Relaxed surfaces of BiNb5V (P4/nmm)

Miller indices refer to the conventional cell with roughly a = 3.3 Å, c = 24.4 Å. A slab's termination, or an adsorbate's site, needn't be the most stable one. Unless it was free, the lattice is the bulk crystal's, which may come from another functional.

A (001) slab (4 Bi, 20 Nb and 4 V atoms), relaxed in r2SCAN:
28
Lattice="4.6901 0 0 0 4.6901 0 0 0 36.0074" pbc="T T F"
Bi 2.345 1.173 7.33
Bi 0 3.518 7.33
Nb 0 1.173 9.347
Nb 2.345 3.518 9.347
V 2.345 1.173 10.703
V 0 3.518 10.703
Nb 0 1.173 12.23
Nb 2.345 3.518 12.23
Nb 2.345 1.173 13.902
Nb 0 3.518 13.902
Nb 0 1.173 15.519
Nb 2.345 3.518 15.519
Nb 2.345 1.173 17.177
Nb 0 3.518 17.177
Nb 0 1.173 18.831
Nb 2.345 3.518 18.831
Nb 2.345 1.173 20.488
Nb 0 3.518 20.488
Nb 0 1.173 22.105
Nb 2.345 3.518 22.105
Nb 2.345 1.173 23.777
Nb 0 3.518 23.777
V 0 1.173 25.304
V 2.345 3.518 25.304
Nb 2.345 1.173 26.66
Nb 0 3.518 26.66
Bi 0 1.173 28.678
Bi 2.345 3.518 28.678
